Relaxed structures from a DFT study of CH3CHCH2 adsorbed on Co(0001)

They can include metastable forms and reference structures, such as a clean host or a free molecule. Learned potentials proposed many of the starting structures, and made any amorphous part.

A slab (C3Co64H6, net moment 103.3 μB), relaxed in rev-vdW-DF2 with the first 32 atoms held:
73
Lattice="9.913 0 0 -4.9565 8.5849 0 0 0 22.5" pbc="T T F"
Co 0 1.431 6
Co 2.478 1.431 6
Co 4.957 1.431 6
Co 7.435 1.431 6
Co -1.239 3.577 6
Co 1.239 3.577 6
Co 3.717 3.577 6
Co 6.196 3.577 6
Co -2.478 5.723 6
Co 0 5.723 6
Co 2.478 5.723 6
Co 4.957 5.723 6
Co -3.717 7.87 6
Co -1.239 7.87 6
Co 1.239 7.87 6
Co 3.717 7.87 6
Co 1.239 0.715 8.001
Co 3.717 0.715 8.001
Co 6.196 0.715 8.001
Co 8.674 0.715 8.001
Co 0 2.862 8.001
Co 2.478 2.862 8.001
Co 4.957 2.862 8.001
Co 7.435 2.862 8.001
Co -1.239 5.008 8.001
Co 1.239 5.008 8.001
Co 3.717 5.008 8.001
Co 6.196 5.008 8.001
Co -2.478 7.154 8.001
Co 0 7.154 8.001
Co 2.478 7.154 8.001
Co 4.957 7.154 8.001
Co 0.008 1.426 10.036
Co 2.486 1.426 10.031
Co 4.965 1.427 10.038
Co 7.444 1.427 10.036
Co -1.232 3.571 10.036
Co 1.245 3.582 10.04
Co 6.207 3.57 10.034
Co -2.47 5.718 10.036
Co 0.012 5.715 10.043
Co 2.487 5.719 10.044
Co -3.709 7.865 10.031
Co -1.232 7.866 10.034
Co 1.252 7.864 10.043
Co 3.717 7.862 10.043
Co 3.728 3.593 10.053
Co 4.948 5.708 10.052
Co 1.244 0.713 11.977
Co 3.725 0.712 11.979
Co 6.204 0.715 11.978
Co 8.681 0.717 11.973
Co 2.488 2.825 11.953
Co 0.003 2.854 11.972
Co 4.967 2.853 11.972
Co 7.445 2.856 11.978
Co -1.234 5.002 11.976
Co 1.238 4.995 12.012
Co 6.211 4.998 11.965
Co -2.47 7.15 11.974
Co -0.018 7.165 11.962
Co 2.489 7.162 12.013
Co 4.989 7.165 11.957
Co 3.74 5 12.113
C 2.512 5.667 13.671
H 1.533 5.153 13.907
H 2.459 6.746 13.978
C 3.692 4.965 14.134
H 3.521 3.932 14.464
H 4.902 6.723 14.559
H 5.735 5.172 14.84
C 4.764 5.686 14.911
H 4.488 5.727 15.982

A slab (C3Co64H6, net moment 103.3 μB), relaxed in rev-vdW-DF2 with the first 32 atoms held:
73
Lattice="9.913 0 0 -4.9565 8.5849 0 0 0 22.5" pbc="T T F"
Co 0 1.431 6
Co 2.478 1.431 6
Co 4.957 1.431 6
Co 7.435 1.431 6
Co -1.239 3.577 6
Co 1.239 3.577 6
Co 3.717 3.577 6
Co 6.196 3.577 6
Co -2.478 5.723 6
Co 0 5.723 6
Co 2.478 5.723 6
Co 4.957 5.723 6
Co -3.717 7.87 6
Co -1.239 7.87 6
Co 1.239 7.87 6
Co 3.717 7.87 6
Co 1.239 0.715 8.001
Co 3.717 0.715 8.001
Co 6.196 0.715 8.001
Co 8.674 0.715 8.001
Co 0 2.862 8.001
Co 2.478 2.862 8.001
Co 4.957 2.862 8.001
Co 7.435 2.862 8.001
Co -1.239 5.008 8.001
Co 1.239 5.008 8.001
Co 3.717 5.008 8.001
Co 6.196 5.008 8.001
Co -2.478 7.154 8.001
Co 0 7.154 8.001
Co 2.478 7.154 8.001
Co 4.957 7.154 8.001
Co 0.006 1.425 10.03
Co 2.485 1.426 10.036
Co 4.964 1.426 10.036
Co 7.442 1.429 10.039
Co 1.25 3.58 10.039
Co 3.725 3.571 10.036
Co 6.201 3.57 10.035
Co 0.006 5.719 10.045
Co 2.482 5.713 10.042
Co 4.965 5.718 10.036
Co -3.711 7.864 10.032
Co -1.224 7.862 10.044
Co 1.24 7.864 10.043
Co 3.724 7.866 10.034
Co -1.233 3.595 10.053
Co -2.454 5.708 10.053
Co 1.243 0.713 11.977
Co 3.72 0.717 11.974
Co 6.198 0.715 11.978
Co 8.675 0.711 11.979
Co 0.001 2.824 11.953
Co 2.486 2.853 11.974
Co 4.958 2.855 11.977
Co 7.436 2.855 11.973
Co 1.25 4.992 12.012
Co 3.722 5 11.977
Co 6.189 4.999 11.965
Co 4.957 7.149 11.975
Co -2.503 7.166 11.957
Co -0.002 7.162 12.014
Co 2.504 7.164 11.961
Co -1.251 5.001 12.112
C -0.033 5.664 13.673
H 0.948 5.153 13.908
H 0.019 6.742 13.982
C -1.211 4.957 14.133
H -1.035 3.925 14.466
H -2.43 6.709 14.551
H 6.658 5.157 14.839
C -2.287 5.675 14.908
H -2.011 5.722 15.978

A slab (C3Co64H6, net moment 103.3 μB), relaxed in rev-vdW-DF2 with the first 32 atoms held:
73
Lattice="9.913 0 0 -4.9565 8.5849 0 0 0 22.5" pbc="T T F"
Co 0 1.431 6
Co 2.478 1.431 6
Co 4.957 1.431 6
Co 7.435 1.431 6
Co -1.239 3.577 6
Co 1.239 3.577 6
Co 3.717 3.577 6
Co 6.196 3.577 6
Co -2.478 5.723 6
Co 0 5.723 6
Co 2.478 5.723 6
Co 4.957 5.723 6
Co -3.717 7.87 6
Co -1.239 7.87 6
Co 1.239 7.87 6
Co 3.717 7.87 6
Co 1.239 0.715 8.001
Co 3.717 0.715 8.001
Co 6.196 0.715 8.001
Co 8.674 0.715 8.001
Co 0 2.862 8.001
Co 2.478 2.862 8.001
Co 4.957 2.862 8.001
Co 7.435 2.862 8.001
Co -1.239 5.008 8.001
Co 1.239 5.008 8.001
Co 3.717 5.008 8.001
Co 6.196 5.008 8.001
Co -2.478 7.154 8.001
Co 0 7.154 8.001
Co 2.478 7.154 8.001
Co 4.957 7.154 8.001
Co 0.009 1.426 10.035
Co 2.487 1.426 10.035
Co 4.968 1.423 10.028
Co 7.447 1.432 10.043
Co -1.228 3.583 10.044
Co 1.25 3.571 10.028
Co 3.726 3.574 10.032
Co 6.206 3.573 10.036
Co -0.004 5.709 10.047
Co 2.486 5.72 10.032
Co 4.968 5.718 10.039
Co -3.703 7.862 10.046
Co -1.233 7.863 10.039
Co 1.249 7.864 10.037
Co 3.728 7.866 10.038
Co -2.468 5.717 10.072
Co 1.243 0.722 11.977
Co 3.729 0.728 11.966
Co 6.204 0.716 11.976
Co 8.686 0.713 11.981
Co 4.945 2.839 11.961
Co 0.017 2.862 11.967
Co 2.482 2.859 11.973
Co 7.455 2.852 11.982
Co 1.246 4.996 11.963
Co 3.71 5.002 11.972
Co 6.164 4.97 12.002
Co 2.492 7.15 11.976
Co -2.457 7.186 12.013
Co 0.031 7.156 11.964
Co 4.957 7.156 11.972
Co -1.266 5.036 12.096
C -2.474 4.762 13.755
H 6.319 4.942 13.847
C -1.678 5.97 13.87
H -2.324 6.898 13.907
H -2.198 3.883 14.355
H 0.128 6.929 14.635
H 0.074 5.166 14.868
C -0.536 6.081 14.863
H -0.941 6.236 15.88

A slab (C3Co64H6, net moment 103.3 μB), relaxed in rev-vdW-DF2 with the first 32 atoms held:
73
Lattice="9.913 0 0 -4.9565 8.5849 0 0 0 22.5" pbc="T T F"
Co 0 1.431 6
Co 2.478 1.431 6
Co 4.957 1.431 6
Co 7.435 1.431 6
Co -1.239 3.577 6
Co 1.239 3.577 6
Co 3.717 3.577 6
Co 6.196 3.577 6
Co -2.478 5.723 6
Co 0 5.723 6
Co 2.478 5.723 6
Co 4.957 5.723 6
Co -3.717 7.87 6
Co -1.239 7.87 6
Co 1.239 7.87 6
Co 3.717 7.87 6
Co 1.239 0.715 8.001
Co 3.717 0.715 8.001
Co 6.196 0.715 8.001
Co 8.674 0.715 8.001
Co 0 2.862 8.001
Co 2.478 2.862 8.001
Co 4.957 2.862 8.001
Co 7.435 2.862 8.001
Co -1.239 5.008 8.001
Co 1.239 5.008 8.001
Co 3.717 5.008 8.001
Co 6.196 5.008 8.001
Co -2.478 7.154 8.001
Co 0 7.154 8.001
Co 2.478 7.154 8.001
Co 4.957 7.154 8.001
Co 0.004 1.425 10.03
Co 2.484 1.428 10.035
Co 4.963 1.425 10.032
Co 7.439 1.435 10.043
Co -1.235 3.575 10.05
Co 1.246 3.576 10.031
Co 3.721 3.575 10.028
Co -0.001 5.717 10.045
Co 2.486 5.721 10.041
Co -3.713 7.866 10.027
Co -1.231 7.866 10.033
Co 1.245 7.866 10.039
Co 3.722 7.864 10.039
Co 6.205 3.584 10.053
Co -2.479 5.713 10.052
Co 4.979 5.71 10.054
Co 4.931 2.839 11.95
Co 1.241 0.716 11.969
Co 3.72 0.714 11.977
Co 6.196 0.708 11.977
Co 8.681 0.713 11.975
Co 0.032 2.844 11.96
Co 2.48 2.86 11.974
Co 7.435 2.852 12.015
Co -1.23 5.01 12.014
Co 1.245 5.003 11.978
Co 3.715 5.006 11.974
Co -2.472 7.185 11.953
Co 0.006 7.156 11.977
Co 2.478 7.153 11.983
Co 4.953 7.157 11.967
Co 6.19 5.015 12.101
C 7.357 4.29 13.673
H 7.401 3.186 13.913
H -1.603 4.788 13.993
C 6.149 4.956 14.121
H 5.337 4.29 14.441
H -2.853 6.882 14.558
H 5.299 6.83 14.822
C 6.227 6.244 14.901
H 6.39 6.024 15.973

A slab (C3Co64H6, net moment 103.2 μB), relaxed in rev-vdW-DF2 with the first 32 atoms held:
73
Lattice="9.913 0 0 -4.9565 8.5849 0 0 0 22.5" pbc="T T F"
Co 0 1.431 6
Co 2.478 1.431 6
Co 4.957 1.431 6
Co 7.435 1.431 6
Co -1.239 3.577 6
Co 1.239 3.577 6
Co 3.717 3.577 6
Co 6.196 3.577 6
Co -2.478 5.723 6
Co 0 5.723 6
Co 2.478 5.723 6
Co 4.957 5.723 6
Co -3.717 7.87 6
Co -1.239 7.87 6
Co 1.239 7.87 6
Co 3.717 7.87 6
Co 1.239 0.715 8.001
Co 3.717 0.715 8.001
Co 6.196 0.715 8.001
Co 8.674 0.715 8.001
Co 0 2.862 8.001
Co 2.478 2.862 8.001
Co 4.957 2.862 8.001
Co 7.435 2.862 8.001
Co -1.239 5.008 8.001
Co 1.239 5.008 8.001
Co 3.717 5.008 8.001
Co 6.196 5.008 8.001
Co -2.478 7.154 8.001
Co 0 7.154 8.001
Co 2.478 7.154 8.001
Co 4.957 7.154 8.001
Co 2.49 1.428 10.028
Co 4.965 1.43 10.032
Co 7.447 1.428 10.049
Co 3.725 3.574 10.04
Co 6.21 3.572 10.046
Co -2.473 5.719 10.033
Co 0.01 5.72 10.027
Co 2.487 5.718 10.038
Co 4.963 5.718 10.039
Co -3.71 7.862 10.031
Co -1.23 7.867 10.035
Co 1.25 7.864 10.03
Co 3.728 7.874 10.044
Co 0.006 1.437 10.053
Co -1.224 3.566 10.053
Co 1.23 3.562 10.052
Co 1.275 0.693 11.951
Co 3.725 0.713 11.975
Co 6.174 0.697 11.959
Co 8.683 0.706 12.014
Co 2.49 2.858 11.973
Co 4.958 2.857 11.979
Co 7.431 2.864 12.012
Co -1.238 5.04 11.954
Co 1.251 5.009 11.967
Co 3.724 5.007 11.982
Co 6.197 5.01 11.979
Co 4.966 7.147 11.978
Co -2.471 7.154 11.976
Co 0.008 7.154 11.968
Co 2.481 7.151 11.976
Co 0.012 2.87 12.103
C -1.162 2.151 13.668
H 8.718 1.05 13.921
H 7.782 2.637 13.968
C 0.024 2.848 14.126
H 0.846 2.202 14.462
H -0.928 4.763 14.529
H 0.827 4.741 14.831
C -0.093 4.14 14.894
H -0.277 3.926 15.964
